Relaxed structures: amorphous SiO2/HfO2 with an oxide layer of 75% Y and 25% Yb

Each slab has the added oxide between SiO2 below and HfO2 above. Learned potentials melted, quenched and relaxed it. DFT then relaxed only its middle, for up to 12 steps.

A slab (Hf24O108Si24Y6Yb2), relaxed in r2SCAN:
164
Lattice="10.5 0 0 0 10.5 0 0 0 29" pbc="T T F"
O 8.869 8.301 5.159
O 10.175 5.834 5.28
O 0.759 0.532 5.417
O 6.502 7.397 5.406
O 6.655 10.052 5.409
O 6.299 2.237 5.545
O 0.396 3.266 5.462
O 8.28 4 5.561
O 0.887 8.255 5.721
Si 10.03 7.358 5.847
Si 7.415 8.677 5.803
Si 9.808 4.388 5.955
O 5.803 4.938 5.958
Si 6.811 3.659 6.152
Si 0.844 1.93 6.267
Si 6.358 0.833 6.39
Si 0.954 9.727 6.402
Si 6.037 6.415 6.601
O 2.39 1.992 6.83
O 4.859 0.7 7.106
O 2.43 9.941 7.07
O 4.779 7.23 7.243
O 7.738 0.859 7.289
O 9.678 7.114 7.41
O 7.6 8.695 7.446
O 10.159 9.803 7.424
Si 3.263 0.778 7.541
O 10.222 1.77 7.467
O 9.866 4.404 7.57
O 6.827 3.411 7.749
O 7.197 6.24 7.76
Si 9.21 0.554 7.936
Si 8.287 7.394 8.178
O 2.878 5.903 8.311
O 4.265 3.652 8.568
Si 3.914 7.117 8.586
Si 5.822 3.397 9.013
Si 10.471 4.214 9.046
O 3.124 1.087 9.117
O 1.571 3.85 9.145
O 2.998 8.346 9.101
Si 3.042 4.536 9.206
O 8.992 0.326 9.518
O 5.956 1.923 9.698
O 4.998 6.848 9.766
O 8.554 7.535 9.751
O 9.608 3.089 9.851
O 10.183 5.511 9.932
O 6.185 4.519 10.102
O 0.642 7.793 10.333
Si 2.088 8.429 10.443
Si 2.902 0.678 10.639
Si 9.816 6.918 10.611
O 3.643 4.903 10.704
O 1.839 9.999 10.741
Si 5.175 5.605 10.813
Si 8.62 0.145 11.077
Si 5.785 1.171 11.103
O 4.395 0.282 11.206
O 6.967 0.053 11.291
Si 9.391 3.124 11.449
O 2.41 1.786 11.715
O 2.949 7.832 11.674
O 8.899 1.593 11.847
O 9.366 9.544 11.899
O 0.339 3.403 12.155
O 8.259 3.956 12.18
O 5.849 6.064 12.181
O 9.437 6.74 12.158
O 5.656 2.166 12.369
Si 1.384 2.427 12.873
Y 7.702 5.799 13.318
Si 2.864 8.073 13.284
Yb 9.8 8.396 13.605
O 3.398 9.59 13.623
O 0.675 1.231 13.697
Y 3.901 1.209 13.684
Y 7.486 2.176 13.691
O 2.515 3.103 13.82
O 1.425 7.606 13.8
Yb 5.735 8.81 13.751
O 7.655 8.092 13.934
O 4.112 7.238 13.961
O 5.911 0.433 14.317
O 7.63 4.032 14.708
O 8.46 0.886 15.231
O 9.447 6.835 15.269
O 6.235 6.064 15.391
O 0.284 9.393 15.411
Hf 10.416 0.846 15.545
O 2.646 5.281 15.606
O 3.1 1.369 15.735
Hf 4.214 6.46 15.827
O 5.823 8.816 15.831
Hf 2.3 3.224 15.94
Y 0.981 6.932 15.928
O 0.453 2.865 15.957
Hf 6.452 0.327 16.294
Y 7.65 7.606 16.292
O 6.306 2.344 16.379
Hf 6.73 4.3 16.422
O 3.025 7.831 16.532
Y 2.745 9.928 16.971
O 4.921 5.082 17.304
O 0.895 0.604 17.361
O 7.877 9.866 17.41
O 4.805 0.165 17.592
O 7.999 5.247 17.579
O 2.609 3.635 17.934
O 0.819 6.065 18.015
O 7.022 7.626 18.614
O 1.429 8.857 18.749
Hf 1.002 4.25 19.028
O 5.031 2.72 19.126
Hf 4.379 4.501 19.117
O 0.238 2.509 19.194
Hf 0.781 0.654 19.316
Hf 7.92 9.324 19.282
Hf 4.668 0.877 19.435
Hf 7.937 6.035 19.404
O 9.302 7.743 19.478
Hf 0.68 7.311 19.571
O 2.771 0.355 19.758
O 6.168 5.158 19.918
O 9.599 10.318 19.934
O 2.602 5.118 19.985
O 9.819 5.215 19.958
O 6.269 10.296 19.957
O 4.441 1.247 21.573
O 0.937 1.252 21.573
O 7.945 1.251 21.577
O 0.941 6.503 21.585
O 4.443 6.498 21.582
O 7.949 6.5 21.581
O 0.944 3.975 21.781
O 4.441 3.971 21.771
O 7.946 3.974 21.776
O 0.945 9.222 21.773
O 4.446 9.22 21.767
O 7.949 9.223 21.771
Hf 2.694 5.089 22.069
Hf 6.193 5.088 22.062
Hf 9.695 5.092 22.07
Hf 2.696 10.337 22.053
Hf 6.197 10.338 22.056
Hf 9.696 10.342 22.059
Hf 0.943 2.5 23.163
Hf 4.441 2.5 23.158
Hf 7.943 2.502 23.163
Hf 0.946 7.756 23.168
Hf 4.447 7.754 23.163
Hf 7.948 7.754 23.164
O 2.691 1.207 23.524
O 6.193 1.207 23.529
O 9.693 1.209 23.534
O 2.696 6.461 23.539
O 6.198 6.458 23.534
O 9.695 6.462 23.543
O 2.695 3.648 23.596
O 6.19 3.649 23.586
O 9.693 3.651 23.595
O 2.699 8.903 23.586
O 6.197 8.901 23.584
O 9.697 8.905 23.591

A slab (Hf24O108Si24Y6Yb2), relaxed in r2SCAN:
164
Lattice="10.5 0 0 0 10.5 0 0 0 29" pbc="T T F"
O 4.819 0.511 5.161
O 2.461 5.691 5.324
O 5.513 8.206 5.313
O 1.726 8.403 5.428
O 7.354 10.024 5.429
O 10.147 10.12 5.401
O 2.208 0.648 5.489
O 3.628 3.132 5.515
O 5.112 5.533 5.501
O 7.657 6.452 5.466
O 10.402 6.494 5.695
Si 3.611 1.467 5.837
Si 5.764 9.775 5.756
Si 3.704 4.766 5.927
Si 6.106 6.777 5.905
Si 1.202 9.896 5.907
Si 1.471 6.856 5.962
Si 8.765 9.824 6.245
Si 8.962 6.721 6.437
O 8.879 8.307 6.841
O 8.666 0.412 7.435
O 3.866 1.414 7.438
O 5.441 9.821 7.363
O 3.632 4.993 7.548
O 6.324 6.992 7.51
O 1.096 9.805 7.512
O 8.414 3.063 7.583
O 1.766 6.825 7.571
O 8.94 5.704 7.716
Si 7.987 1.631 8.232
Si 5.03 0.634 8.255
O 6.371 1.542 8.305
Si 3.048 6.274 8.393
Si 8.961 4.293 8.513
O 4.09 7.516 8.591
O 0.04 3.918 8.873
Si 5.676 7.368 8.94
Si 0.707 10.31 9.025
O 0.402 1.422 9.078
O 6.225 8.684 9.624
O 4.523 0.374 9.707
O 10.067 9.378 9.72
O 8.034 4.451 9.83
O 2.662 5.499 9.768
O 8.286 1.415 9.861
Si 0.55 2.788 9.968
O 5.973 6.122 9.971
O 2.024 10.263 9.978
O 8.42 7.04 10.339
Y 7.933 9.545 10.395
O 1.955 7.781 10.477
Si 7.446 5.769 10.617
O 1.963 2.802 10.811
Si 2.16 6.263 11.084
O 9.968 2.914 11.183
Si 2.271 9.22 11.161
Si 4.7 0.263 11.281
Si 8.689 1.977 11.413
Y 10.113 7.686 11.482
O 6.227 0.024 11.684
O 0.747 5.882 11.711
O 3.751 9.511 11.762
O 4.151 1.65 11.923
O 9.171 0.614 12.173
Si 2.804 2.537 12.195
O 7.272 5.527 12.22
O 3.327 6.452 12.186
O 7.47 2.509 12.321
O 1.117 9.226 12.292
O 8.224 8.704 12.471
O 3.406 3.942 12.779
Y 6.52 7.497 13.22
Si 3.624 5.426 13.423
Y 7.418 0.288 13.454
O 2.055 1.822 13.456
Y 6.494 3.919 13.819
O 5.146 5.781 13.8
Y 0.873 10.301 14.134
O 5.84 9.454 14.271
O 2.511 5.742 14.573
O 2.766 9.277 14.66
O 7.327 1.919 14.975
O 7.638 7.369 14.99
O 4.63 3.678 15.295
Yb 2.745 2.537 15.52
Hf 2.198 7.454 15.509
O 0.414 8.372 15.458
Hf 4.437 9.676 15.579
O 0.737 1.175 15.674
O 7.378 4.816 15.662
O 4.151 1.078 16.113
Si 7.817 6.31 16.139
O 4.157 7.744 16.211
Si 7.632 1.789 16.533
O 7.038 0.358 17.145
O 9.054 2.296 17.097
Yb 5.411 4.526 17.06
O 9.112 6.574 17.105
O 1.551 6.845 17.285
O 1.603 2.697 17.392
O 6.668 6.488 17.403
O 6.682 2.776 17.492
O 9.43 9.964 17.469
Hf 0.222 1.1 17.582
Hf 10.441 8.229 17.608
O 1.501 9.8 17.564
O 4.627 9.699 17.756
Hf 5.165 1.251 18.013
O 4.207 3.085 18.073
Hf 5.053 7.699 18.133
O 4.096 5.888 18.199
Hf 8.033 10.072 19.038
Hf 2.534 2.775 19.108
O 9.14 4.666 19.147
Hf 8.014 6.321 19.115
Hf 2.363 6.39 19.081
O 8.979 8.141 19.132
Hf 2.682 9.812 19.135
Hf 8.071 3.057 19.163
O 3.722 1.016 19.358
O 9.08 1.215 19.352
O 3.617 8.041 19.44
O 1.249 1.108 19.485
O 1.632 4.584 19.543
O 6.62 4.62 19.495
O 1.11 8.076 19.5
O 6.476 8.095 19.503
O 6.484 1.027 19.572
O 2.42 2.852 21.177
O 7.673 2.853 21.195
O 2.416 6.351 21.177
O 7.668 6.356 21.195
O 2.421 9.865 21.178
O 7.677 9.862 21.195
O 5.147 2.855 21.387
O 10.39 2.853 21.382
O 5.142 6.356 21.381
O 10.388 6.351 21.378
O 5.148 9.857 21.387
O 10.393 9.854 21.383
Hf 1.008 1.104 21.664
Hf 6.262 1.106 21.681
Hf 1.004 4.603 21.661
Hf 6.258 4.605 21.677
Hf 1.003 8.103 21.66
Hf 6.257 8.106 21.678
Hf 3.667 2.854 22.768
Hf 8.925 2.85 22.778
Hf 3.666 6.354 22.765
Hf 8.922 6.351 22.777
Hf 3.67 9.857 22.766
Hf 8.927 9.853 22.778
O 2.377 1.109 23.139
O 2.373 4.606 23.134
O 2.374 8.107 23.129
O 4.817 1.104 23.2
O 7.631 1.105 23.157
O 10.074 1.102 23.198
O 4.813 4.607 23.195
O 7.627 4.604 23.151
O 10.07 4.601 23.196
O 4.812 8.105 23.197
O 7.627 8.105 23.151
O 10.07 8.099 23.193

A slab (Hf24O108Si24Y6Yb2), relaxed in r2SCAN:
164
Lattice="10.5 0 0 0 10.5 0 0 0 29" pbc="T T F"
O 3.032 5.545 5.244
O 3.666 2.724 5.32
O 1.016 7.548 5.278
O 8.821 7.913 5.545
O 10.329 9.98 5.469
O 4.324 0.111 5.705
O 6.169 8.656 5.669
O 1.853 0.997 5.851
O 6.963 6.157 5.908
Si 2.386 6.914 5.925
O 3.54 8.05 5.906
Si 10.304 8.427 5.947
O 9.912 2.078 5.965
Si 3.625 4.202 6.01
Si 3.38 1.358 6.172
Si 7.364 7.682 6.212
Si 4.714 9.126 6.25
Si 0.332 0.782 6.287
O 7.902 3.769 6.397
O 5.187 4.408 6.377
O 10.488 4.592 6.689
Si 9.413 3.357 6.832
Si 6.7 4.818 6.754
O 2.556 3.998 7.233
O 1.871 6.428 7.409
Si 1.29 4.928 7.645
O 10.494 8.426 7.577
O 3.558 1.579 7.779
O 7.48 7.823 7.812
O 0.295 0.471 7.891
O 4.841 9.188 7.851
O 9.469 2.91 8.393
O 6.757 5.049 8.366
Si 10.331 9.633 8.666
O 4.723 3.605 8.993
O 8.794 9.828 9.08
Si 4.079 2.097 9.21
O 0.837 4.587 9.155
Si 7.755 8.58 9.191
O 4.722 6.358 9.384
Si 5.009 9.698 9.368
Si 5.53 4.938 9.459
O 5.014 0.803 9.63
Si 10.225 3.519 9.703
O 0.939 9.214 9.767
O 6.439 9.172 9.871
O 8.452 7.528 10.181
O 3.908 8.837 10.211
O 2.978 2.139 10.386
Si 3.885 7.233 10.509
O 0.437 2.386 10.597
O 9.204 4.266 10.709
O 2.484 6.558 10.777
O 5.795 4.76 11.094
Si 1.745 1.867 11.41
Si 1.057 9.287 11.367
Si 8.821 7.863 11.722
O 1.385 0.314 11.754
O 4.816 7.056 11.941
O 10.034 8.941 11.863
O 9.251 6.387 12.235
Si 9.347 4.751 12.254
Si 5.057 5.455 12.377
O 1.974 8.527 12.459
O 7.615 8.53 12.515
Y 1.739 6.258 12.775
O 2.019 2.393 12.889
O 0.34 4.537 12.903
O 3.639 4.896 12.928
O 8.314 4.056 13.244
O 5.875 5.618 13.79
Y 6.224 7.882 13.851
O 0.255 7.492 14.04
Y 0.945 9.605 14.347
Y 0.676 2.861 14.466
O 10.13 0.864 14.677
O 7.934 6.86 14.718
O 6.732 1.003 14.948
Si 9.45 7.31 14.965
Y 4.069 4.586 15.147
Yb 7.735 4.683 15.117
O 2.134 5.864 15.161
O 2.759 9.782 15.476
Y 4.672 0.391 15.65
O 2.556 3.122 15.702
O 9.899 5.874 15.733
O 9.553 8.732 15.743
O 5.815 8.951 15.677
Hf 8.412 1.101 15.768
O 9.228 3.097 15.8
O 5.97 3.731 15.823
Si 0.959 5.99 16.236
O 0.949 7.312 17.192
O 4.367 2.064 17.422
O 0.975 4.81 17.4
O 4.376 7.352 17.43
O 8.129 10.23 17.364
O 7.745 2.178 17.545
O 4.173 4.648 17.526
O 0.736 2.28 17.624
O 7.813 4.744 17.554
O 7.812 7.586 17.608
Yb 2.631 8.765 17.599
O 0.716 9.937 17.625
O 4.477 9.999 17.615
Hf 5.989 8.517 17.712
Hf 2.576 3.243 17.771
Hf 6.01 3.39 17.828
Hf 9.566 8.717 17.824
Hf 9.489 3.337 17.9
Hf 4.28 6.044 19.039
Hf 0.809 0.775 19.091
Hf 4.323 0.782 19.134
Hf 7.773 0.76 19.124
Hf 7.827 6.103 19.054
Hf 0.918 6.043 19.168
O 9.696 7.147 19.171
O 2.597 1.872 19.254
O 6.044 1.895 19.327
O 9.495 1.886 19.324
O 2.554 7.144 19.25
O 6.038 7.096 19.279
O 6.198 9.814 19.449
O 2.494 4.57 19.503
O 6.029 4.614 19.476
O 9.631 4.632 19.483
O 2.594 9.913 19.512
O 9.492 9.859 19.553
O 0.817 0.502 21.177
O 4.324 0.504 21.172
O 7.827 0.498 21.181
O 0.814 5.749 21.177
O 4.323 5.749 21.173
O 7.819 5.748 21.177
O 0.818 3.225 21.366
O 4.321 3.228 21.366
O 7.818 3.221 21.366
O 0.822 8.477 21.369
O 4.326 8.479 21.357
O 7.828 8.474 21.368
Hf 2.568 4.345 21.659
Hf 6.072 4.345 21.66
Hf 9.567 4.344 21.659
Hf 2.575 9.596 21.655
Hf 6.078 9.597 21.655
Hf 9.575 9.597 21.666
Hf 0.82 1.76 22.758
Hf 4.322 1.762 22.755
Hf 7.82 1.76 22.762
Hf 0.819 7.011 22.758
Hf 4.322 7.014 22.75
Hf 7.821 7.009 22.759
O 2.576 0.472 23.123
O 6.072 0.473 23.125
O 9.575 0.471 23.138
O 2.57 5.724 23.123
O 6.072 5.723 23.129
O 9.569 5.72 23.129
O 2.569 2.913 23.186
O 6.07 2.914 23.19
O 9.568 2.912 23.186
O 2.575 8.164 23.18
O 6.07 8.164 23.181
O 9.572 8.162 23.194

A slab (Hf24O108Si24Y6Yb2), relaxed in r2SCAN:
164
Lattice="10.5 0 0 0 10.5 0 0 0 29" pbc="T T F"
O 9.397 2.346 5.114
O 0.727 4.237 5.148
O 8.346 4.826 5.121
Si 9.644 3.925 5.516
O 1.41 1.772 5.584
O 10.32 10.194 5.605
O 6.551 6.678 5.728
O 3.377 3.662 5.791
Si 10.37 1.303 5.9
Si 1.814 3.294 5.994
O 2.364 9.515 6.109
Si 7.235 5.285 6.238
O 4.699 8.564 6.333
O 6.019 4.172 6.383
Si 0.819 9.331 6.56
O 4.219 6.012 6.652
Si 5.361 7.169 6.72
Si 4.443 4.417 6.775
O 0.429 7.787 6.888
O 9.6 4.135 7.103
Si 3.451 9.07 7.237
O 9.992 1.498 7.482
O 1.483 3.366 7.592
O 7.773 5.666 7.747
O 2.749 7.837 8.075
O 0.869 9.965 8.06
Si 0.24 4.218 8.221
Si 1.226 7.245 8.237
O 5.928 7.349 8.247
O 4.053 10.207 8.24
O 4.112 3.984 8.3
O 0.948 5.666 8.333
Si 10.428 0.563 8.735
Si 7.111 6.522 9.04
O 9.024 10.48 9.348
O 10.106 3.68 9.54
Si 4.751 0.235 9.614
O 6.394 0.078 9.736
O 4.504 1.835 9.709
Si 3.817 3.275 9.727
O 8.592 6.899 9.677
O 0.814 7.859 9.702
O 0.766 1.13 9.988
Si 7.838 0.522 10.336
O 7.996 2.168 10.319
O 2.279 3.125 10.319
O 6.414 6.22 10.528
Si 9.106 3.249 10.695
O 4.497 4.327 10.754
O 2.503 6.179 10.75
O 3.996 9.937 10.761
Si 1.19 7.052 11.044
Si 8.885 6.112 11.086
Si 1.295 2.123 11.162
O 8.383 4.566 11.22
O 10.454 6.088 11.359
Si 3.632 5.385 11.612
O 10.24 2.669 11.757
O 8.127 0.111 11.881
O 4.557 6.626 12.129
Si 6.298 6.664 12.195
O 8.125 6.861 12.287
O 1.438 8.005 12.35
O 1.861 1.561 12.538
O 6.254 8.293 12.486
Y 4.227 8.993 12.525
O 2.94 4.547 12.774
Yb 8.174 8.864 13.158
O 5.074 0.496 13.395
O 10.274 9.853 13.416
Y 9.481 1.468 13.579
O 6.333 5.766 13.645
Si 1.119 8.978 13.643
O 0.448 5.353 13.915
O 2.561 9.656 13.852
Y 3.097 1.214 14.373
O 7.331 1.861 14.54
Si 6.133 0.727 14.622
Hf 2.313 4.823 14.597
O 7.03 9.84 14.805
O 8.625 7.614 14.946
O 4.006 5.753 15.014
Si 5.598 5.954 15.118
O 0.832 8.173 15.058
O 10.004 2.63 15.182
Hf 10.198 6.378 15.296
O 2.41 3.054 15.373
O 5.861 7.451 15.72
O 5.052 0.97 15.838
O 1.563 0.452 16.062
O 1.483 5.858 16.202
Y 8.15 3.196 16.313
O 6.189 4.941 16.317
Hf 7.46 8.506 16.327
O 9.201 5.213 16.561
O 9.236 9.667 16.618
Hf 0.758 9.355 16.838
Yb 1.074 2.334 16.922
O 9.58 2.098 17.648
O 6.968 1.884 17.877
O 2.428 8.352 17.875
O 6.927 9.778 17.902
Hf 1.979 6.282 18.05
O 10.476 7.41 17.965
Y 4.99 0.766 18.055
O 7.293 7.176 18.057
O 3.004 2.084 18.232
O 3.764 5.457 18.223
Hf 8.738 0.426 18.344
Hf 5.862 5.601 18.31
Hf 9.422 5.619 18.548
O 0.199 10.2 18.56
O 7.774 4.46 18.699
O 0.743 4.772 18.662
O 4.965 9.451 19.462
Y 3.466 3.554 19.629
O 5.488 4.16 19.59
Hf 6.786 8.454 19.604
Hf 7.019 2.779 19.686
Hf 10.486 8.537 19.811
Hf 3.201 8.569 19.816
O 8.64 9.327 19.8
O 5.472 6.878 19.969
O 8.537 1.488 20.111
O 5.341 1.653 20.082
O 1.852 6.934 20.073
O 9.054 6.756 20.152
O 1.744 9.607 20.367
O 0.036 2.736 21.753
O 3.542 2.732 21.751
O 7.043 2.734 21.752
O 0.035 7.987 21.766
O 3.542 7.984 21.763
O 7.043 7.986 21.765
O 3.544 0.205 21.949
O 0.043 0.208 21.952
O 7.045 0.206 21.952
O 0.045 5.461 21.959
O 3.545 5.459 21.955
O 7.046 5.459 21.957
Hf 1.794 1.321 22.234
Hf 5.296 1.32 22.235
Hf 8.793 1.324 22.237
Hf 1.794 6.574 22.248
Hf 5.296 6.572 22.248
Hf 8.794 6.577 22.252
Hf 0.044 3.985 23.34
Hf 3.545 3.983 23.337
Hf 7.045 3.983 23.34
Hf 0.043 9.24 23.347
Hf 3.544 9.239 23.344
Hf 7.044 9.238 23.346
O 1.793 2.691 23.705
O 5.294 2.69 23.706
O 8.793 2.691 23.712
O 1.791 7.944 23.719
O 5.293 7.943 23.72
O 8.791 7.944 23.727
O 1.798 5.131 23.771
O 5.295 5.13 23.77
O 8.796 5.132 23.772
O 1.795 10.386 23.765
O 5.293 10.386 23.766
O 8.794 10.388 23.768

A slab (Hf24O108Si24Y6Yb2), relaxed in r2SCAN:
164
Lattice="10.5 0 0 0 10.5 0 0 0 29" pbc="T T F"
O 9.19 0.723 5.073
O 6.332 1.3 5.052
O 3.861 0.31 5.215
O 1.359 10.039 5.298
O 3.289 8.157 5.479
O 3.444 5.372 5.631
Si 7.74 1.018 5.826
Si 10.483 0.13 5.944
Si 4.929 1.329 5.906
Si 2.856 9.693 5.861
O 4.402 2.863 5.986
Si 3.821 6.833 6.258
O 5.456 6.79 6.275
O 7.414 4.981 6.545
O 1.947 3.514 6.631
Si 3.469 4.04 6.581
O 8.003 7.577 6.641
O 7.447 10.14 6.608
O 0.426 1.409 6.814
O 7.867 2.301 6.813
O 9.841 3.925 6.779
O 9.927 9.384 6.817
Si 6.879 6.454 6.97
Si 0.567 2.962 7.205
Si 8.284 3.799 7.241
Si 8.409 9.022 7.246
O 5.157 0.792 7.439
O 3.045 9.826 7.491
O 3.082 6.84 7.736
O 3.98 4.497 8.086
O 5.314 8.679 8.259
Si 4.472 10.071 8.265
O 6.716 6.516 8.589
O 0.556 2.949 8.823
O 8.104 3.951 8.832
O 8.279 9.181 8.838
Si 3.363 5.757 8.92
Si 5.693 7.499 9.358
O 2.819 2.292 9.734
O 2.115 5.017 9.686
O 4.338 0.14 9.766
O 4.38 6.656 9.842
Si 1.641 3.425 9.934
Si 7.67 4.028 10.387
O 6.128 4.581 10.45
Si 7.851 9.107 10.399
O 6.532 8.133 10.583
Si 3.779 1.363 10.666
O 7.373 0.063 10.866
O 7.629 2.617 11.176
O 8.584 5.103 11.182
O 4.836 2.459 11.306
O 9.094 8.565 11.268
O 1.12 3.277 11.442
Si 5.13 4.071 11.602
O 3.827 4.979 11.858
O 3.148 0.716 11.983
Si 7.795 1.195 11.967
O 1.137 8.996 12.144
Y 0.89 0.897 12.213
O 9.317 1.019 12.359
Si 10.21 8.296 12.427
O 10.199 6.624 12.589
Si 8.844 5.595 12.716
Y 1.877 4.93 12.908
O 5.735 4.057 13.099
O 6.738 0.916 13.248
O 9.401 4.276 13.519
O 7.596 6.232 13.496
Yb 4.676 2.187 13.655
Yb 5.145 6.27 13.661
O 5.171 8.445 13.78
O 9.748 9.017 13.808
O 2.574 2.85 13.932
O 2.908 6.726 13.931
Y 2.944 9.137 13.961
O 1.537 0.436 14.177
Hf 6.247 9.861 14.579
O 4.416 0.329 14.704
O 0.926 4.936 14.862
Si 1.707 1.856 14.962
O 0.183 2.458 15.017
Si 10.136 3.978 14.96
O 7.667 8.547 15.22
Si 9.311 8.681 15.329
O 5.043 2.845 15.622
O 5.678 5.794 15.613
O 9.843 7.183 15.671
Y 7.812 6.251 15.935
Y 1.659 6.665 15.98
O 2.526 8.734 16.087
O 9.153 4.371 16.178
O 2.462 1.556 16.335
O 9.729 9.699 16.49
O 6.057 10.272 16.556
Hf 4.362 1.193 16.716
O 3.034 5.24 16.804
Hf 4.761 4.5 16.873
O 4.315 2.736 17.999
O 7.631 5.567 17.987
O 0.898 7.663 18.006
O 7.627 2.577 18.101
O 0.3 2.958 18.129
O 4.345 7.824 18.09
O 7.84 8.277 18.148
Hf 2.57 9.001 18.124
O 4.049 10.362 18.195
Hf 9.034 3.894 18.263
Hf 5.922 9.182 18.299
Hf 9.838 9.229 18.438
O 5.091 5.08 18.83
O 1.15 10.312 18.768
O 9.268 0.376 19.332
Hf 0.575 1.674 19.569
O 9.463 5.367 19.632
Hf 7.94 6.776 19.596
O 6.422 10.471 19.578
Hf 4.224 6.679 19.744
Hf 7.567 1.533 19.763
Hf 4.104 3.469 19.776
Y 0.929 6.243 19.765
O 2.848 5.188 19.954
O 6.052 7.654 20.095
O 2.595 7.944 20.07
O 9.535 7.966 20.113
O 2.351 2.549 20.197
O 9.354 2.735 20.219
O 5.958 2.816 20.301
O 0.725 1.469 21.848
O 4.221 1.47 21.85
O 7.723 1.47 21.849
O 0.725 6.72 21.852
O 4.222 6.719 21.853
O 7.72 6.721 21.853
O 0.722 3.991 22.041
O 4.223 3.992 22.046
O 7.723 3.992 22.044
O 0.722 9.241 22.044
O 4.225 9.244 22.042
O 7.721 9.241 22.047
Hf 2.472 2.874 22.334
Hf 5.972 2.875 22.334
Hf 9.472 2.874 22.333
Hf 2.473 8.124 22.337
Hf 5.971 8.123 22.339
Hf 9.472 8.124 22.338
Hf 0.723 0.208 23.43
Hf 4.224 0.208 23.431
Hf 7.723 0.207 23.432
Hf 0.723 5.457 23.431
Hf 4.222 5.458 23.435
Hf 7.722 5.458 23.433
O 2.471 1.498 23.806
O 5.973 1.492 23.801
O 9.472 1.494 23.802
O 2.472 6.748 23.809
O 5.969 6.743 23.809
O 9.473 6.745 23.807
O 2.47 4.306 23.86
O 5.973 4.303 23.863
O 9.473 4.304 23.861
O 2.474 9.558 23.859
O 5.972 9.552 23.868
O 9.473 9.554 23.864

A slab (Hf24O108Si24Y6Yb2), relaxed in r2SCAN:
164
Lattice="10.5 0 0 0 10.5 0 0 0 29" pbc="T T F"
O 3.067 4.83 5.192
O 5.625 4.54 5.312
O 4.667 7.1 5.26
O 2.52 8.545 5.387
O 5.421 1.825 5.573
O 1.335 2.779 5.602
O 0.708 10.421 5.644
Si 4.436 5.567 5.706
O 0.04 7.7 5.722
O 4.965 9.688 5.705
O 9.241 5.176 5.832
Si 4.02 8.399 5.996
O 3.071 0.876 6.093
O 7.597 3.036 6.071
Si 1.106 8.886 6.105
Si 1.522 1.25 6.207
Si 5.995 3.208 6.177
Si 2.011 4.146 6.234
Si 4.64 0.647 6.338
Si 10.241 6.297 6.5
O 1.077 5.396 6.688
Si 8.636 4.002 6.802
O 4.352 5.691 7.327
O 9.753 3.099 7.543
O 2.792 3.655 7.587
O 3.855 8.33 7.626
O 5.402 3.393 7.701
O 1.316 8.785 7.731
O 1.115 1.322 7.752
O 5.012 0.699 7.923
O 9.558 6.74 7.919
O 7.817 4.798 7.958
Si 4.153 4.334 8.186
Si 10.461 2.067 8.561
Si 2.661 8.774 8.649
Si 8.626 5.834 8.888
O 2.845 10.245 9.208
Si 4.216 0.569 9.358
O 9.461 1.252 9.485
O 1.081 2.906 9.63
O 3.637 4.457 9.734
O 7.515 6.684 9.718
O 2.673 7.62 9.722
O 3.716 2.004 9.865
O 9.574 5.141 9.997
Si 2.596 3.154 10.166
O 4.952 10.164 10.527
O 7.297 0.546 10.748
Si 8.856 1.007 11.02
O 1.188 6.217 11.181
Si 2.198 7.451 11.245
Si 7.584 7.072 11.292
Si 10.158 5.76 11.382
O 6.84 8.481 11.467
Si 6.311 10.026 11.462
O 9.21 7.156 11.666
O 2.583 3.485 11.783
O 1.581 8.83 11.803
O 9.537 10.278 11.774
O 8.814 2.322 11.901
O 3.551 7.164 12.111
O 6.978 5.851 12.22
O 2.927 0.987 12.501
O 10.112 4.874 12.638
Y 4.026 5.135 12.742
Y 3.52 9.54 12.735
O 5.743 10.277 12.972
Si 2.568 2.402 13.123
Y 10.225 8.859 13.12
Y 9.69 3.119 13.643
O 1.202 2.442 13.908
O 3.811 3.106 13.937
Si 7.147 5.686 13.908
O 1.26 7.609 14.146
O 7.435 7.282 14.206
O 5.643 5.158 14.277
O 8.231 4.757 14.638
O 2.952 5.515 14.618
O 3.57 9.769 14.899
O 10.443 9.953 15.005
Si 1.597 6.313 15.055
Y 5.534 0.158 15.168
O 0.428 5.226 15.3
O 7.401 9.539 15.569
Si 7.476 7.904 15.727
O 9.223 2.619 15.835
Yb 4.369 4.092 15.753
Yb 1.75 9.334 15.933
O 5.512 2.17 16.062
O 1.936 7.179 16.426
O 8.869 7.38 16.373
Y 9.16 0.519 16.486
Hf 9.573 4.468 16.509
O 6.178 7.298 16.491
O 0.61 0.624 17.609
O 3.655 3.259 17.687
O 0.595 3.368 17.669
O 8.036 5.194 17.717
O 3.71 0.776 17.837
O 7.239 0.879 17.83
O 3.961 5.824 17.812
O 0.173 5.797 17.971
Hf 5.466 1.792 18.052
O 2.162 9.159 18.089
O 9.1 9.359 18.132
Hf 2.025 2.025 18.225
O 5.484 9.304 18.254
Hf 2.063 7.135 18.41
Hf 9.135 7.214 18.368
Hf 5.494 7.267 18.372
O 7.339 7.863 19.134
O 5.782 3.404 19.159
O 0.344 7.955 19.266
Hf 3.8 9.85 19.34
Hf 7.374 9.945 19.298
Hf 0.275 9.961 19.321
Hf 3.898 4.522 19.375
O 3.774 7.853 19.351
O 9.138 3.302 19.535
Hf 0.337 4.385 19.477
Hf 7.573 4.414 19.513
O 2.133 3.267 19.76
O 2.043 0.563 19.881
O 5.547 0.611 19.907
O 2.139 5.745 19.901
O 5.63 5.806 19.883
O 9.098 0.409 20.004
O 9.085 5.854 19.997
O 0.361 4.603 21.571
O 3.858 4.601 21.572
O 7.358 4.602 21.57
O 0.36 9.853 21.569
O 3.858 9.851 21.57
O 7.36 9.852 21.568
O 0.361 1.88 21.764
O 3.86 1.879 21.765
O 7.359 1.878 21.763
O 0.36 7.129 21.764
O 3.86 7.127 21.767
O 7.361 7.128 21.763
Hf 2.109 0.766 22.054
Hf 5.609 0.765 22.053
Hf 9.11 0.766 22.052
Hf 2.109 6.015 22.056
Hf 5.609 6.015 22.055
Hf 9.11 6.015 22.055
Hf 0.361 3.351 23.153
Hf 3.86 3.35 23.155
Hf 7.36 3.35 23.154
Hf 0.36 8.602 23.154
Hf 3.861 8.601 23.155
Hf 7.36 8.601 23.151
O 2.107 4.646 23.53
O 5.609 4.647 23.53
O 9.11 4.644 23.527
O 2.108 9.896 23.528
O 5.611 9.896 23.527
O 9.108 9.895 23.525
O 2.111 2.204 23.578
O 5.61 2.205 23.578
O 9.109 2.204 23.577
O 2.11 7.454 23.58
O 5.611 7.456 23.577
O 9.11 7.454 23.579
